Relaxed crystal structures

LiTl (Pm-3m), relaxed in PBE:
{"group": "Pm-3m", "cell": {"a": 3.492}, "sites": [["Li", "1a", 0, 0, 0], ["Tl", "1b", 0.5, 0.5, 0.5]]}

LiTlO2 (I41/amd), relaxed in PBE:
{"group": "I4_1/amd", "origin": 1, "cell": {"a": 4.636, "c": 9.293}, "sites": [["Tl", "4a", 0, 0, 0], ["Li", "4b", 0, 0, 0.5], ["O", "8e", 0, 0, 0.2433]]}

Li2TlBi (Fm-3m), relaxed in PBE:
{"group": "Fm-3m", "cell": {"a": 7.179}, "sites": [["Bi", "4a", 0, 0, 0], ["Tl", "4b", 0.5, 0.5, 0.5], ["Li", "8c", 0.25, 0.25, 0.25]]}

Li2TlSb (Fm-3m), relaxed in PBE:
{"group": "Fm-3m", "cell": {"a": 7.071}, "sites": [["Sb", "4a", 0, 0, 0], ["Tl", "4b", 0.5, 0.5, 0.5], ["Li", "8c", 0.25, 0.25, 0.25]]}

LiTlO2 (Pna21), relaxed in PBE:
{"group": "Pna2_1", "cell": {"a": 6.086, "b": 6.8, "c": 5.486}, "sites": [["Tl", "4a", 0.1091, 0.1214, 0], ["Li", "4a", 0.4189, 0.1253, 0.5019], ["O", "4a", 0.441, 0.1135, 0.8635], ["O", "4a", 0.0931, 0.1346, 0.4019]]}

Li4Tl2BiSb (P4/mmm), relaxed in PBE:
{"group": "P4/mmm", "cell": {"a": 5.039, "c": 7.131}, "sites": [["Sb", "1a", 0, 0, 0], ["Bi", "1d", 0.5, 0.5, 0.5], ["Tl", "1c", 0.5, 0.5, 0], ["Tl", "1b", 0, 0, 0.5], ["Li", "4i", 0, 0.5, 0.2426]]}

Li4Tl2BiSb (R-3m), relaxed in PBE:
{"group": "R-3m", "cell": {"a": 5.04, "c": 24.706}, "sites": [["Sb", "3a", 0, 0, 0], ["Bi", "3b", 0, 0, 0.5], ["Tl", "6c", 0, 0, 0.2492], ["Li", "6c", 0, 0, 0.122], ["Li", "6c", 0, 0, 0.3723]]}

Li10Tl5Bi3Sb2 (R-3m), relaxed in PBE:
{"group": "R-3m", "cell": {"a": 5.038, "c": 61.835}, "sites": [["Bi", "3a", 0, 0, 0], ["Bi", "6c", 0, 0, 0.2004], ["Sb", "6c", 0, 0, 0.3999], ["Tl", "6c", 0, 0, 0.0999], ["Tl", "6c", 0, 0, 0.3004], ["Tl", "3b", 0, 0, 0.5], ["Li", "6c", 0, 0, 0.0509], ["Li", "6c", 0, 0, 0.1501], ["Li", "6c", 0, 0, 0.2513], ["Li", "6c", 0, 0, 0.3512], ["Li", "6c", 0, 0, 0.4488]]}

Li2MgTl (F-43m), relaxed in PBE:
{"group": "F-43m", "cell": {"a": 6.854}, "sites": [["Tl", "4a", 0, 0, 0], ["Li", "4b", 0.5, 0.5, 0.5], ["Mg", "4c", 0.25, 0.25, 0.25], ["Li", "4d", 0.75, 0.75, 0.75]]}
